Relaxed structures from a DFT study of CH3CH(CH3)NCH adsorbed on Ni(111)

They can include metastable forms and reference structures, such as a clean host or a free molecule. Learned potentials proposed many of the starting structures, and made any amorphous part.

A slab (C4H8NNi64, net moment 38.6 μB), relaxed in rev-vdW-DF2 with the first 32 atoms held:
77
Lattice="9.8909 0 0 -4.9455 8.5658 0 0 0 25" pbc="T T F"
Ni 0 0 6
Ni 2.473 0 6
Ni 4.946 0 6
Ni 7.418 0 6
Ni -1.236 2.141 6
Ni 1.236 2.141 6
Ni 3.709 2.141 6
Ni 6.182 2.141 6
Ni -2.473 4.283 6
Ni 0 4.283 6
Ni 2.473 4.283 6
Ni 4.946 4.283 6
Ni -3.709 6.424 6
Ni -1.236 6.424 6
Ni 1.236 6.424 6
Ni 3.709 6.424 6
Ni 0 1.428 8.019
Ni 2.473 1.428 8.019
Ni 4.946 1.428 8.019
Ni 7.418 1.428 8.019
Ni -1.236 3.569 8.019
Ni 1.236 3.569 8.019
Ni 3.709 3.569 8.019
Ni 6.182 3.569 8.019
Ni -2.473 5.71 8.019
Ni 0 5.71 8.019
Ni 2.473 5.71 8.019
Ni 4.946 5.71 8.019
Ni -3.709 7.852 8.019
Ni -1.236 7.852 8.019
Ni 1.236 7.852 8.019
Ni 3.709 7.852 8.019
Ni 1.241 0.697 10.036
Ni 3.71 0.704 10.05
Ni 6.187 0.721 10.021
Ni 0.011 2.841 10.036
Ni 2.471 2.84 10.035
Ni 4.949 2.86 10.023
Ni 7.423 2.86 10.022
Ni -1.229 4.99 10.024
Ni 1.242 4.987 10.03
Ni 3.713 4.99 10.025
Ni -2.463 7.142 10.036
Ni 0.009 7.138 10.025
Ni 2.475 7.139 10.025
Ni 4.946 7.143 10.035
Ni 8.665 0.706 10.051
Ni 6.187 5.024 10.051
Ni 3.757 2.163 12.02
Ni 6.188 2.153 12.025
Ni 8.62 2.165 12.019
Ni -2.466 4.294 12.023
Ni 0.014 4.261 12.026
Ni 2.475 4.261 12.026
Ni 4.953 4.294 12.024
Ni -1.181 6.391 12.009
Ni 1.244 6.404 12.032
Ni 3.668 6.392 12.008
Ni 0.052 8.559 12.026
Ni 2.436 8.563 12.026
Ni 1.245 2.1 12.079
Ni -3.7 6.445 12.072
Ni -2.332 8.563 12.12
Ni 4.821 8.563 12.122
C 1.257 0.715 13.408
N -3.717 7.916 13.474
H 1.266 1.258 14.369
H 6.105 6.147 14.569
C -3.737 7.222 14.81
H -1.569 7.215 14.942
H 3.998 7.413 14.979
C -2.437 7.5 15.557
C 4.898 7.61 15.582
H -2.342 8.564 15.819
H -0.041 0.11 15.858
H -2.414 6.913 16.486
H 4.837 7.018 16.506

A slab (C4H8NNi64, net moment 38.6 μB), relaxed in rev-vdW-DF2 with the first 32 atoms held:
77
Lattice="9.8909 0 0 -4.9455 8.5658 0 0 0 25" pbc="T T F"
Ni 0 0 6
Ni 2.473 0 6
Ni 4.946 0 6
Ni 7.418 0 6
Ni -1.236 2.141 6
Ni 1.236 2.141 6
Ni 3.709 2.141 6
Ni 6.182 2.141 6
Ni -2.473 4.283 6
Ni 0 4.283 6
Ni 2.473 4.283 6
Ni 4.946 4.283 6
Ni -3.709 6.424 6
Ni -1.236 6.424 6
Ni 1.236 6.424 6
Ni 3.709 6.424 6
Ni 0 1.428 8.019
Ni 2.473 1.428 8.019
Ni 4.946 1.428 8.019
Ni 7.418 1.428 8.019
Ni -1.236 3.569 8.019
Ni 1.236 3.569 8.019
Ni 3.709 3.569 8.019
Ni 6.182 3.569 8.019
Ni -2.473 5.71 8.019
Ni 0 5.71 8.019
Ni 2.473 5.71 8.019
Ni 4.946 5.71 8.019
Ni -3.709 7.852 8.019
Ni -1.236 7.852 8.019
Ni 1.236 7.852 8.019
Ni 3.709 7.852 8.019
Ni 1.236 0.713 10.022
Ni 3.716 0.715 10.05
Ni 6.178 0.71 10.038
Ni 8.65 0.716 10.025
Ni 4.943 2.841 10.034
Ni 0.006 2.857 10.024
Ni 7.425 2.853 10.016
Ni -1.23 5 10.021
Ni 1.24 4.997 10.029
Ni 3.711 4.989 10.034
Ni 6.18 4.983 10.029
Ni -2.47 7.133 10.021
Ni 2.471 7.135 10.031
Ni 4.944 7.133 10.028
Ni 2.495 2.841 10.071
Ni 0.004 7.163 10.063
Ni -1.228 2.141 12.019
Ni 1.205 2.141 12.022
Ni 6.24 2.179 12.04
Ni -2.452 4.294 12.014
Ni -0.001 4.283 12.029
Ni 2.451 4.295 12.033
Ni 4.937 4.282 12.041
Ni -1.244 6.407 12.02
Ni 1.235 6.421 12.031
Ni 3.706 6.414 12.033
Ni 6.166 6.403 12.017
Ni -2.532 8.531 11.997
Ni 2.486 8.552 12.018
Ni 4.926 8.555 12.02
Ni 3.649 2.146 12.182
Ni -0.017 8.541 12.155
C 5.149 2.223 13.54
N 4.502 1.056 13.7
H 5.264 2.875 14.423
H -2.417 7.798 14.37
H 1.92 0.886 14.694
H 0.053 7.239 14.93
C 2.622 0.111 15.037
C 4.052 0.622 15.051
C 0.091 8.138 15.566
H 1.122 8.521 15.557
H 4.108 1.522 15.691
H -2.621 8.359 16.048
H -0.171 7.852 16.596

A slab (C4H8NNi64, net moment 38.5 μB), relaxed in rev-vdW-DF2 with the first 32 atoms held:
77
Lattice="9.8909 0 0 -4.9455 8.5658 0 0 0 25" pbc="T T F"
Ni 0 0 6
Ni 2.473 0 6
Ni 4.946 0 6
Ni 7.418 0 6
Ni -1.236 2.141 6
Ni 1.236 2.141 6
Ni 3.709 2.141 6
Ni 6.182 2.141 6
Ni -2.473 4.283 6
Ni 0 4.283 6
Ni 2.473 4.283 6
Ni 4.946 4.283 6
Ni -3.709 6.424 6
Ni -1.236 6.424 6
Ni 1.236 6.424 6
Ni 3.709 6.424 6
Ni 0 1.428 8.019
Ni 2.473 1.428 8.019
Ni 4.946 1.428 8.019
Ni 7.418 1.428 8.019
Ni -1.236 3.569 8.019
Ni 1.236 3.569 8.019
Ni 3.709 3.569 8.019
Ni 6.182 3.569 8.019
Ni -2.473 5.71 8.019
Ni 0 5.71 8.019
Ni 2.473 5.71 8.019
Ni 4.946 5.71 8.019
Ni -3.709 7.852 8.019
Ni -1.236 7.852 8.019
Ni 1.236 7.852 8.019
Ni 3.709 7.852 8.019
Ni 3.713 0.712 10.029
Ni 6.189 0.712 10.03
Ni 8.661 0.716 10.033
Ni 2.47 2.849 10.036
Ni 0.002 2.853 10.034
Ni 4.949 2.856 10.026
Ni 7.421 2.855 10.025
Ni 1.23 4.989 10.04
Ni 3.715 4.995 10.021
Ni 6.199 4.994 10.032
Ni -2.468 7.139 10.03
Ni 0.005 7.135 10.028
Ni 2.481 7.135 10.027
Ni 4.956 7.142 10.027
Ni 1.241 0.734 10.059
Ni -1.216 4.988 10.056
Ni 3.728 2.132 12.022
Ni 6.159 2.129 12.023
Ni 2.531 4.305 11.993
Ni 4.961 4.282 12.025
Ni 7.407 4.282 12.039
Ni -3.7 6.42 12.03
Ni -1.236 6.444 12.026
Ni 1.249 6.441 12.019
Ni 3.722 6.425 12.027
Ni 2.47 8.548 12.029
Ni 4.946 8.54 12.023
Ni -2.462 8.559 12.032
Ni 0.003 8.561 12.033
Ni 1.259 2.12 12.126
Ni 8.601 2.096 12.067
Ni 0.007 4.322 12.135
C -0.734 3.077 13.546
N 0.61 3.132 13.62
H -1.335 3.293 14.443
H 2.388 3.686 14.521
C 1.361 3.462 14.865
H 0.743 5.546 14.87
H 1.822 1.366 15.207
C 0.797 4.693 15.566
C 1.397 2.221 15.753
H -0.209 4.51 15.974
H 0.382 1.951 16.086
H 1.456 4.968 16.401
H 2.014 2.414 16.642

A slab (C4H8NNi64, net moment 38.6 μB), relaxed in rev-vdW-DF2 with the first 32 atoms held:
77
Lattice="9.8909 0 0 -4.9455 8.5658 0 0 0 25" pbc="T T F"
Ni 0 0 6
Ni 2.473 0 6
Ni 4.946 0 6
Ni 7.418 0 6
Ni -1.236 2.141 6
Ni 1.236 2.141 6
Ni 3.709 2.141 6
Ni 6.182 2.141 6
Ni -2.473 4.283 6
Ni 0 4.283 6
Ni 2.473 4.283 6
Ni 4.946 4.283 6
Ni -3.709 6.424 6
Ni -1.236 6.424 6
Ni 1.236 6.424 6
Ni 3.709 6.424 6
Ni 0 1.428 8.019
Ni 2.473 1.428 8.019
Ni 4.946 1.428 8.019
Ni 7.418 1.428 8.019
Ni -1.236 3.569 8.019
Ni 1.236 3.569 8.019
Ni 3.709 3.569 8.019
Ni 6.182 3.569 8.019
Ni -2.473 5.71 8.019
Ni 0 5.71 8.019
Ni 2.473 5.71 8.019
Ni 4.946 5.71 8.019
Ni -3.709 7.852 8.019
Ni -1.236 7.852 8.019
Ni 1.236 7.852 8.019
Ni 3.709 7.852 8.019
Ni 1.236 0.714 10.022
Ni 3.717 0.714 10.05
Ni 6.18 0.711 10.037
Ni 8.65 0.716 10.025
Ni 4.943 2.841 10.032
Ni 0.007 2.858 10.024
Ni 7.426 2.854 10.014
Ni -1.23 5.001 10.021
Ni 1.24 4.998 10.029
Ni 3.712 4.988 10.036
Ni 6.179 4.982 10.03
Ni -2.47 7.133 10.021
Ni 2.472 7.135 10.031
Ni 4.944 7.133 10.028
Ni 2.493 2.841 10.07
Ni 0.005 7.165 10.064
Ni -1.228 2.142 12.019
Ni 1.201 2.142 12.024
Ni 6.246 2.179 12.035
Ni -2.45 4.295 12.013
Ni -0.001 4.285 12.029
Ni 2.449 4.295 12.033
Ni 4.937 4.274 12.047
Ni -1.243 6.41 12.018
Ni 1.235 6.423 12.033
Ni 3.707 6.412 12.033
Ni 6.165 6.401 12.015
Ni -2.535 8.534 11.997
Ni 2.488 8.551 12.019
Ni 4.926 8.554 12.022
Ni 3.639 2.144 12.175
Ni -0.011 8.546 12.16
C 5.139 2.262 13.523
N 4.507 1.083 13.687
H 5.239 2.918 14.404
H 2.006 0.292 14.481
H -1.903 7.397 14.527
C 4.072 0.67 15.05
C -2.112 8.362 15.019
H 0.567 7.621 15.163
H 3.842 1.608 15.59
C 0.307 8.533 15.723
H 6.139 0.617 15.752
H -2.452 8.155 16.045
H 0.041 8.251 16.751

A slab (C4H8NNi64, net moment 38.7 μB), relaxed in rev-vdW-DF2 with the first 32 atoms held:
77
Lattice="9.8909 0 0 -4.9455 8.5658 0 0 0 25" pbc="T T F"
Ni 0 0 6
Ni 2.473 0 6
Ni 4.946 0 6
Ni 7.418 0 6
Ni -1.236 2.141 6
Ni 1.236 2.141 6
Ni 3.709 2.141 6
Ni 6.182 2.141 6
Ni -2.473 4.283 6
Ni 0 4.283 6
Ni 2.473 4.283 6
Ni 4.946 4.283 6
Ni -3.709 6.424 6
Ni -1.236 6.424 6
Ni 1.236 6.424 6
Ni 3.709 6.424 6
Ni 0 1.428 8.019
Ni 2.473 1.428 8.019
Ni 4.946 1.428 8.019
Ni 7.418 1.428 8.019
Ni -1.236 3.569 8.019
Ni 1.236 3.569 8.019
Ni 3.709 3.569 8.019
Ni 6.182 3.569 8.019
Ni -2.473 5.71 8.019
Ni 0 5.71 8.019
Ni 2.473 5.71 8.019
Ni 4.946 5.71 8.019
Ni -3.709 7.852 8.019
Ni -1.236 7.852 8.019
Ni 1.236 7.852 8.019
Ni 3.709 7.852 8.019
Ni 1.249 0.727 10.045
Ni 3.719 0.722 10.043
Ni 6.19 0.71 10.027
Ni 8.665 0.714 10.029
Ni 7.43 2.848 10.031
Ni 2.482 2.856 10.037
Ni -1.232 4.983 10.024
Ni 1.238 4.993 10.024
Ni 3.722 4.998 10.017
Ni 6.176 4.979 10.037
Ni -2.47 7.134 10.019
Ni 0.002 7.133 10.023
Ni 2.478 7.134 10.028
Ni 4.957 7.14 10.025
Ni 0.031 2.841 10.066
Ni 4.939 2.838 10.059
Ni 0.007 0 12.02
Ni 7.433 0.003 12.033
Ni -1.223 2.14 12.035
Ni 6.218 2.125 12.028
Ni -0.01 4.299 12.021
Ni 7.415 4.274 12.03
Ni 2.475 4.38 12.027
Ni -1.23 6.406 12.019
Ni 1.234 6.443 12.024
Ni 6.181 6.403 12.017
Ni 3.727 6.463 12.019
Ni -2.459 8.501 11.998
Ni 0.03 8.54 12.02
Ni 3.757 2.085 12.148
Ni 4.941 4.278 12.061
Ni 1.247 2.156 12.164
C 3.185 3.472 13.489
N 2.46 2.34 13.665
H 3.706 3.882 14.372
H 1.169 -0.001 14.541
H -2.002 8.329 14.464
C 2.129 0.267 15.014
C 2.324 1.771 15.034
H 0.226 2.291 15.188
H 3.272 2.007 15.554
C 1.165 2.49 15.727
H 1.327 3.577 15.749
H -2.822 8.441 16.043
H 1.062 2.127 16.76
